Relaxed structures from a DFT study of these cases:
- a 2-atom W cluster on fluorinated α-Al2O3(0001), with 15.3 bridging F per nm²
- a single W adatom on fluorinated α-Al2O3(0001), with 15.3 bridging F per nm²
- a 3-atom W cluster on fluorinated α-Al2O3(0001), with 15.3 bridging F per nm²
- a 4-atom W cluster on fluorinated α-Al2O3(0001), with 15.3 bridging F per nm²
- a 5-atom W cluster on fluorinated α-Al2O3(0001), with 15.3 bridging F per nm²
- a 6-atom W cluster on fluorinated α-Al2O3(0001), with 15.3 bridging F per nm²

They can include metastable forms and reference structures, such as a clean host or a free molecule. Learned potentials proposed many of the starting structures, and made any amorphous part.

A slab (Al42F42O42W6, net moment 2 μB), relaxed in r2SCAN+rVV10 with the first 28 atoms held:
132
Lattice="12.5758 0 0 -6.2879 10.891 0 0 0 24.8" pbc="T T F"
F 10.911 0.64 2
F 1.388 1.123 2
F 3.873 1.349 2
F 6.419 2.195 2
F 9.472 2.679 2
F -0.618 2.905 2
F 1.928 3.751 2
F 4.981 4.235 2
F 7.466 4.461 2
F -2.564 5.307 2
F 0.489 5.791 2
F 2.975 6.017 2
F 5.521 6.863 2
F -4.002 7.347 2
F -1.516 7.573 2
F 1.03 8.419 2
F 4.082 8.903 2
F 6.568 9.129 2
F -3.462 9.975 2
F -0.409 10.458 2
F 2.077 10.684 2
Al 5.39 1.037 2.824
Al 0.899 2.593 2.824
Al 8.984 4.149 2.824
Al 4.492 5.705 2.824
Al 0.001 7.261 2.824
Al -4.49 8.817 2.824
Al 3.594 10.373 2.824
Al 2.695 0.519 3.152
Al 10.781 2.075 3.152
Al 6.289 3.631 3.152
Al 1.797 5.186 3.153
Al -2.694 6.742 3.152
Al 5.392 8.298 3.152
Al 0.899 9.854 3.151
O 4.279 0.077 4.063
O 6.779 0.557 4.065
O 9.605 0.923 4.065
O -0.212 1.631 4.066
O 2.286 2.112 4.065
O 5.112 2.48 4.066
O 7.872 3.188 4.064
O 10.371 3.667 4.065
O 0.621 4.035 4.065
O 3.382 4.744 4.065
O 5.88 5.224 4.065
O 8.707 5.591 4.066
O -1.109 6.3 4.066
O 1.388 6.781 4.068
O 4.217 7.148 4.066
O 6.976 7.855 4.065
O -3.103 8.334 4.065
O -0.275 8.704 4.069
O 2.483 9.41 4.066
O 4.981 9.89 4.068
O -4.768 10.258 4.066
Al 0.003 0 4.886
Al 8.086 1.559 4.878
Al 3.591 3.112 4.884
Al -0.898 4.667 4.883
Al 7.188 6.223 4.883
Al 2.699 7.778 4.879
Al -1.799 9.336 4.881
Al 5.385 1.046 5.42
Al 0.898 2.591 5.426
Al 8.983 4.15 5.427
Al 4.495 5.702 5.425
Al 0 7.258 5.426
Al -4.491 8.816 5.427
Al 3.6 10.371 5.423
O 8.363 0.108 6.238
O 11.189 0.48 6.242
O 1.112 0.96 6.242
O 3.869 1.67 6.241
O 6.697 2.034 6.245
O 9.196 2.514 6.239
O -0.622 3.224 6.24
O 2.205 3.592 6.24
O 4.705 4.071 6.242
O 7.463 4.778 6.242
O -2.286 5.149 6.241
O 0.213 5.627 6.24
O 2.971 6.333 6.238
O 5.801 6.705 6.239
O 8.3 7.183 6.242
O -1.516 7.894 6.244
O 6.565 9.447 6.24
O -3.183 9.815 6.243
O -0.693 10.301 6.229
O 1.314 8.265 6.252
O 3.802 8.741 6.251
Al 0.879 9.864 7.105
Al 2.695 0.518 7.166
Al 10.783 2.073 7.163
Al 6.287 3.631 7.167
Al 1.793 5.178 7.163
Al -2.693 6.74 7.168
Al 5.398 8.296 7.164
Al 0.002 -0.001 7.487
Al 8.087 1.562 7.477
Al 3.594 3.111 7.481
Al -0.9 4.665 7.481
Al 7.189 6.222 7.48
Al 2.708 7.754 7.476
Al -1.8 9.333 7.484
F 7.065 0.383 8.302
F 9.6 1.234 8.302
F -0.483 1.472 8.307
F 2.564 1.956 8.309
F 5.11 2.795 8.309
F 7.599 3.023 8.313
F -1.933 3.509 8.308
F 0.615 4.348 8.308
F 3.106 4.583 8.307
F 6.157 5.068 8.31
F 8.704 5.905 8.309
F -1.38 6.136 8.308
F 1.654 6.624 8.299
F 4.222 7.449 8.298
F 6.707 7.693 8.309
F -2.823 8.177 8.313
F -0.261 9.027 8.29
F 2.215 9.26 8.335
F 5.255 9.732 8.305
F -4.768 10.574 8.309
F -2.275 10.807 8.306
W 2.062 9.582 10.654
W 4.205 9.244 11.898
W 1.664 7.835 12.188
W 9.147 0.259 12.32
W 1.03 9.877 13.248
W 3.09 8.887 13.955

A slab (Al42F42O42W6), relaxed in r2SCAN+rVV10 with the first 28 atoms held:
132
Lattice="12.5758 0 0 -6.2879 10.891 0 0 0 24.8" pbc="T T F"
F 10.911 0.64 2
F 1.388 1.123 2
F 3.873 1.349 2
F 6.419 2.195 2
F 9.472 2.679 2
F -0.618 2.905 2
F 1.928 3.751 2
F 4.981 4.235 2
F 7.466 4.461 2
F -2.564 5.307 2
F 0.489 5.791 2
F 2.975 6.017 2
F 5.521 6.863 2
F -4.002 7.347 2
F -1.516 7.573 2
F 1.03 8.419 2
F 4.082 8.903 2
F 6.568 9.129 2
F -3.462 9.975 2
F -0.409 10.458 2
F 2.077 10.684 2
Al 5.39 1.037 2.824
Al 0.899 2.593 2.824
Al 8.984 4.149 2.824
Al 4.492 5.705 2.824
Al 0.001 7.261 2.824
Al -4.49 8.817 2.824
Al 3.594 10.373 2.824
Al 2.695 0.518 3.152
Al 10.781 2.075 3.152
Al 6.288 3.63 3.152
Al 1.797 5.187 3.152
Al -2.693 6.743 3.153
Al 5.39 8.3 3.152
Al 0.899 9.853 3.152
O 4.28 0.076 4.067
O 6.778 0.555 4.064
O 9.606 0.925 4.066
O -0.211 1.633 4.066
O 2.287 2.111 4.065
O 5.113 2.48 4.067
O 7.872 3.19 4.07
O 10.37 3.668 4.066
O 0.623 4.035 4.066
O 3.383 4.744 4.066
O 5.881 5.224 4.068
O 8.705 5.59 4.07
O -1.11 6.3 4.066
O 1.389 6.78 4.066
O 4.217 7.147 4.068
O 6.974 7.857 4.067
O -3.103 8.335 4.066
O -0.276 8.703 4.066
O 2.484 9.413 4.066
O 4.982 9.892 4.065
O -4.767 10.259 4.066
Al 0.001 0.001 4.883
Al 8.087 1.553 4.881
Al 3.591 3.111 4.882
Al -0.897 4.668 4.882
Al 7.186 6.228 4.88
Al 2.695 7.782 4.886
Al -1.795 9.333 4.885
Al 5.387 1.03 5.422
Al 0.899 2.592 5.426
Al 8.985 4.15 5.428
Al 4.491 5.709 5.425
Al 0.003 7.263 5.426
Al -4.489 8.821 5.426
Al 3.595 10.373 5.427
O 8.364 0.114 6.243
O 11.189 0.484 6.243
O 1.114 0.962 6.242
O 3.874 1.671 6.246
O 6.699 2.029 6.232
O 9.195 2.518 6.245
O -0.621 3.225 6.242
O 2.208 3.594 6.238
O 4.71 4.077 6.244
O -2.285 5.15 6.242
O 0.213 5.628 6.239
O 2.972 6.339 6.24
O 8.303 7.186 6.239
O -1.517 7.892 6.241
O 1.309 8.262 6.243
O 3.807 8.742 6.24
O 6.564 9.451 6.239
O -3.183 9.818 6.243
O -0.683 10.294 6.242
O 7.458 4.784 6.257
O 5.803 6.7 6.252
Al 6.293 3.608 7.119
Al 2.696 0.518 7.17
Al 10.781 2.075 7.168
Al 1.794 5.19 7.156
Al -2.685 6.744 7.167
Al 5.389 8.305 7.165
Al 0.9 9.853 7.169
Al 0.002 0.003 7.481
Al 8.089 1.553 7.484
Al 3.59 3.109 7.485
Al -0.897 4.667 7.479
Al 7.204 6.247 7.479
Al 2.696 7.779 7.487
Al -1.794 9.337 7.483
F 7.053 0.404 8.31
F 9.602 1.244 8.316
F -0.482 1.472 8.313
F 2.561 1.957 8.313
F 5.124 2.814 8.303
F 7.593 3.036 8.295
F -1.927 3.515 8.313
F 0.619 4.352 8.311
F 3.106 4.589 8.296
F 8.709 5.905 8.308
F -1.376 6.137 8.312
F 1.659 6.623 8.308
F 4.218 7.467 8.301
F 6.713 7.714 8.3
F -2.825 8.18 8.31
F -0.279 9.019 8.312
F 2.213 9.252 8.313
F 5.256 9.743 8.313
F -4.772 10.575 8.312
F -2.279 10.806 8.312
F 6.159 5.074 8.356
W 5.655 4.879 10.661
W 3.601 5.066 11.861
W 5.095 6.981 11.993
W 6.975 5.241 12.582
W 5.166 3.729 13.12
W 5.001 5.909 14.074

A slab (Al42F42O42W6), relaxed in r2SCAN+rVV10 with the first 28 atoms held:
132
Lattice="12.5758 0 0 -6.2879 10.891 0 0 0 24.8" pbc="T T F"
F 10.911 0.64 2
F 1.388 1.123 2
F 3.873 1.349 2
F 6.419 2.195 2
F 9.472 2.679 2
F -0.618 2.905 2
F 1.928 3.751 2
F 4.981 4.235 2
F 7.466 4.461 2
F -2.564 5.307 2
F 0.489 5.791 2
F 2.975 6.017 2
F 5.521 6.863 2
F -4.002 7.347 2
F -1.516 7.573 2
F 1.03 8.419 2
F 4.082 8.903 2
F 6.568 9.129 2
F -3.462 9.975 2
F -0.409 10.458 2
F 2.077 10.684 2
Al 5.39 1.037 2.824
Al 0.899 2.593 2.824
Al 8.984 4.149 2.824
Al 4.492 5.705 2.824
Al 0.001 7.261 2.824
Al -4.49 8.817 2.824
Al 3.594 10.373 2.824
Al 1.798 5.182 3.144
Al -2.696 6.741 3.146
Al 0.896 9.856 3.148
Al 2.673 0.515 3.16
Al 10.796 2.058 3.162
Al 6.287 3.63 3.151
Al 5.399 8.322 3.16
O 9.566 0.929 4.037
O 2.309 2.143 4.032
O 6.987 7.818 4.029
O 4.279 0.082 4.073
O 6.769 0.551 4.072
O -0.205 1.64 4.075
O 5.119 2.483 4.073
O 7.87 3.19 4.082
O 10.365 3.661 4.081
O 0.627 4.052 4.059
O 3.384 4.755 4.075
O 5.878 5.218 4.072
O 8.713 5.582 4.07
O -1.111 6.299 4.071
O 1.388 6.777 4.073
O 4.213 7.148 4.079
O -3.09 8.324 4.068
O -0.278 8.702 4.072
O 2.469 9.408 4.08
O 4.964 9.889 4.086
O -4.759 10.252 4.062
Al 8.075 1.548 4.865
Al 3.593 3.113 4.876
Al -0.891 4.661 4.869
Al 7.195 6.219 4.861
Al 2.69 7.778 4.866
Al -1.801 9.342 4.877
Al 0.012 0.017 5.104
Al 5.363 1.047 5.428
Al 0.922 2.586 5.395
Al 8.983 4.136 5.436
Al 4.486 5.701 5.421
Al -0.015 7.259 5.426
Al -4.475 8.82 5.381
Al 3.595 10.381 5.404
O 6.622 9.399 6.132
O 11.1 0.501 6.182
O 1.165 1.02 6.175
O 6.689 2.042 6.25
O -0.598 3.246 6.224
O 2.207 3.616 6.239
O 5.778 6.71 6.249
O 8.29 7.177 6.245
O 1.298 8.264 6.249
O -0.701 10.306 6.249
O 8.352 0.111 6.266
O 3.858 1.675 6.254
O 9.207 2.499 6.293
O 4.701 4.079 6.253
O 7.457 4.776 6.256
O -2.298 5.145 6.26
O 0.205 5.638 6.257
O 2.983 6.34 6.288
O -1.525 7.894 6.259
O 3.808 8.726 6.294
O -3.196 9.811 6.253
Al 10.888 2.019 7.045
Al 5.496 8.409 6.969
Al 2.56 0.51 7.136
Al 0.864 9.865 7.143
Al 6.269 3.635 7.165
Al 1.782 5.173 7.166
Al -2.708 6.744 7.165
Al 8.068 1.567 7.459
Al 3.571 3.091 7.468
Al -0.917 4.653 7.469
Al 7.165 6.234 7.462
Al 2.666 7.771 7.461
Al -1.836 9.36 7.473
F 7.049 0.412 8.326
F -0.475 1.481 8.33
F 2.523 1.958 8.326
F 5.089 2.807 8.327
F 7.581 3.018 8.334
F -1.911 3.439 8.285
F 0.594 4.352 8.327
F 3.088 4.563 8.331
F 6.147 5.08 8.325
F 8.663 5.94 8.337
F -1.417 6.104 8.339
F 1.639 6.624 8.324
F 6.601 7.7 8.307
F -2.831 8.179 8.33
F -0.314 9.053 8.325
F 2.17 9.249 8.314
F 5.257 9.721 8.267
F -2.362 10.808 8.316
F 9.52 1.231 8.52
F -4.827 10.572 8.465
F 4.051 7.566 8.611
Al 12.52 0.039 9.249
W 4.303 8.918 10.335
W 9.914 0.354 10.57
W 5.648 10.866 11.85
W 2.525 9.12 12.075
W 4.828 8.715 12.677
W 9.768 0.122 13.019

A slab (Al42F42O42W6, net moment 2 μB), relaxed in PBEsol with the first 28 atoms held:
132
Lattice="12.5758 0 0 -6.2879 10.891 0 0 0 24.8" pbc="T T F"
F 10.911 0.64 2
F 1.388 1.123 2
F 3.873 1.349 2
F 6.419 2.195 2
F 9.472 2.679 2
F -0.618 2.905 2
F 1.928 3.751 2
F 4.981 4.235 2
F 7.466 4.461 2
F -2.564 5.307 2
F 0.489 5.791 2
F 2.975 6.017 2
F 5.521 6.863 2
F -4.002 7.347 2
F -1.516 7.573 2
F 1.03 8.419 2
F 4.082 8.903 2
F 6.568 9.129 2
F -3.462 9.975 2
F -0.409 10.458 2
F 2.077 10.684 2
Al 5.39 1.037 2.824
Al 0.899 2.593 2.824
Al 8.984 4.149 2.824
Al 4.492 5.705 2.824
Al 0.001 7.261 2.824
Al -4.49 8.817 2.824
Al 3.594 10.373 2.824
Al 2.695 0.519 3.167
Al 10.78 2.075 3.168
Al 6.289 3.631 3.167
Al 1.797 5.186 3.168
Al -2.694 6.742 3.168
Al 5.392 8.298 3.167
Al 0.899 9.854 3.167
O 4.279 0.078 4.077
O 6.777 0.556 4.079
O 9.605 0.922 4.08
O -0.211 1.632 4.079
O 2.285 2.112 4.078
O 5.113 2.479 4.08
O 7.873 3.189 4.079
O 10.37 3.667 4.079
O 0.622 4.035 4.078
O 3.382 4.746 4.079
O 5.878 5.224 4.078
O 8.707 5.59 4.079
O -1.109 6.302 4.079
O 1.387 6.782 4.083
O 4.217 7.148 4.081
O 6.976 7.856 4.079
O -3.104 8.335 4.079
O -0.273 8.703 4.083
O 2.483 9.412 4.082
O 4.979 9.889 4.082
O -4.767 10.257 4.079
Al 0.003 0 4.907
Al 8.085 1.558 4.903
Al 3.591 3.113 4.905
Al -0.898 4.667 4.905
Al 7.188 6.223 4.905
Al 2.699 7.779 4.906
Al -1.799 9.336 4.903
Al 5.385 1.045 5.434
Al 0.897 2.591 5.439
Al 8.983 4.149 5.439
Al 4.495 5.703 5.439
Al 0 7.26 5.441
Al -4.491 8.815 5.44
Al 3.598 10.372 5.438
O 8.361 0.107 6.266
O 11.19 0.482 6.264
O 1.112 0.958 6.263
O 3.867 1.67 6.262
O 6.699 2.035 6.266
O 9.196 2.513 6.262
O -0.624 3.224 6.261
O 2.206 3.593 6.261
O 4.706 4.07 6.263
O 7.461 4.779 6.263
O -2.285 5.151 6.263
O 0.214 5.626 6.262
O 2.969 6.334 6.262
O 5.802 6.707 6.261
O 8.301 7.181 6.263
O -1.519 7.894 6.267
O 1.314 8.267 6.281
O 3.799 8.742 6.28
O 6.564 9.448 6.263
O -3.184 9.817 6.264
O -0.693 10.299 6.254
Al 0.877 9.864 7.146
Al 2.694 0.519 7.192
Al 10.782 2.074 7.191
Al 6.287 3.63 7.193
Al 1.793 5.177 7.189
Al -2.694 6.74 7.194
Al 5.397 8.297 7.193
Al 0.001 0 7.513
Al 8.087 1.561 7.509
Al 3.594 3.111 7.51
Al -0.9 4.666 7.509
Al 7.189 6.221 7.509
Al 2.706 7.755 7.515
Al -1.804 9.333 7.512
F 7.058 0.385 8.343
F 9.603 1.235 8.344
F -0.481 1.476 8.346
F 2.56 1.956 8.348
F 5.111 2.793 8.348
F -1.935 3.51 8.347
F 0.617 4.344 8.347
F 3.106 4.583 8.346
F 6.154 5.068 8.348
F 8.705 5.903 8.348
F -1.381 6.138 8.348
F 1.65 6.617 8.34
F 4.226 7.446 8.34
F 6.71 7.696 8.348
F -0.267 9.024 8.336
F 5.256 9.731 8.347
F -4.768 10.573 8.348
F -2.277 10.809 8.346
F 7.599 3.028 8.351
F -2.829 8.176 8.352
F 2.209 9.249 8.405
W 2.01 9.459 10.778
W 4.106 9.079 12.07
W 1.595 7.69 12.291
W 9.06 0.102 12.486
W 0.905 9.706 13.348
W 2.955 8.722 14.105

A slab (Al42F42O42W6, net moment 2 μB), relaxed in rev-vdW-DF2 with the first 28 atoms held:
132
Lattice="12.5758 0 0 -6.2879 10.891 0 0 0 24.8" pbc="T T F"
F 10.911 0.64 2
F 1.388 1.123 2
F 3.873 1.349 2
F 6.419 2.195 2
F 9.472 2.679 2
F -0.618 2.905 2
F 1.928 3.751 2
F 4.981 4.235 2
F 7.466 4.461 2
F -2.564 5.307 2
F 0.489 5.791 2
F 2.975 6.017 2
F 5.521 6.863 2
F -4.002 7.347 2
F -1.516 7.573 2
F 1.03 8.419 2
F 4.082 8.903 2
F 6.568 9.129 2
F -3.462 9.975 2
F -0.409 10.458 2
F 2.077 10.684 2
Al 5.39 1.037 2.824
Al 0.899 2.593 2.824
Al 8.984 4.149 2.824
Al 4.492 5.705 2.824
Al 0.001 7.261 2.824
Al -4.49 8.817 2.824
Al 3.594 10.373 2.824
Al 2.695 0.519 3.176
Al 10.781 2.075 3.177
Al 6.289 3.631 3.176
Al 1.797 5.185 3.176
Al -2.694 6.742 3.177
Al 5.392 8.298 3.176
Al 0.899 9.854 3.175
O 4.279 0.076 4.087
O 6.779 0.556 4.09
O 9.605 0.923 4.09
O -0.212 1.631 4.09
O 2.286 2.111 4.089
O 5.113 2.481 4.091
O 7.872 3.188 4.089
O 10.371 3.667 4.09
O 0.622 4.036 4.089
O 3.381 4.744 4.089
O 5.88 5.223 4.09
O 8.707 5.591 4.09
O -1.11 6.3 4.09
O 1.389 6.781 4.092
O 4.217 7.149 4.09
O 6.975 7.855 4.089
O -3.102 8.334 4.09
O -0.274 8.704 4.093
O 2.483 9.411 4.091
O 4.981 9.89 4.092
O -4.766 10.259 4.09
Al 0.003 0 4.922
Al 8.086 1.558 4.916
Al 3.591 3.113 4.92
Al -0.898 4.667 4.92
Al 7.188 6.223 4.92
Al 2.699 7.778 4.915
Al -1.799 9.336 4.917
Al 5.385 1.045 5.452
Al 0.898 2.591 5.458
Al 8.984 4.149 5.458
Al 4.496 5.702 5.457
Al 0 7.258 5.458
Al -4.491 8.815 5.458
Al 3.599 10.372 5.455
O 8.361 0.106 6.284
O 11.19 0.483 6.286
O 1.115 0.958 6.286
O 3.866 1.668 6.285
O 6.698 2.037 6.287
O 9.198 2.513 6.283
O -0.625 3.223 6.284
O 2.205 3.595 6.284
O 4.708 4.07 6.286
O 7.461 4.777 6.286
O -2.285 5.152 6.286
O 0.215 5.625 6.284
O 2.969 6.332 6.281
O 5.802 6.707 6.283
O 8.302 7.182 6.286
O -1.519 7.893 6.288
O 1.313 8.266 6.296
O 3.803 8.74 6.296
O 6.563 9.447 6.285
O -3.183 9.818 6.287
O -0.691 10.299 6.275
Al 2.695 0.518 7.218
Al 10.782 2.073 7.217
Al 6.288 3.63 7.22
Al 1.793 5.178 7.214
Al -2.693 6.74 7.219
Al 5.397 8.296 7.216
Al 0.879 9.863 7.165
Al 0.001 0 7.545
Al 8.087 1.56 7.539
Al 3.594 3.111 7.541
Al -0.9 4.665 7.541
Al 7.189 6.221 7.54
Al 2.707 7.754 7.535
Al -1.801 9.333 7.543
F 7.039 0.391 8.364
F 9.606 1.211 8.367
F -0.476 1.48 8.38
F 2.549 1.96 8.378
F 5.113 2.781 8.379
F 7.608 3.033 8.383
F -1.945 3.514 8.378
F 0.62 4.331 8.377
F 3.117 4.593 8.375
F 6.142 5.072 8.379
F 8.708 5.891 8.379
F -1.369 6.147 8.377
F 1.639 6.625 8.366
F 4.227 7.433 8.366
F 6.718 7.704 8.379
F -2.837 8.181 8.383
F -0.261 9.014 8.364
F 2.227 9.259 8.415
F 5.244 9.735 8.376
F -4.766 10.559 8.379
F -2.265 10.816 8.377
W 2.072 9.48 10.808
W 4.221 9.121 12.052
W 1.707 7.698 12.339
W 9.157 0.14 12.498
W 1.036 9.718 13.435
W 3.121 8.734 14.129
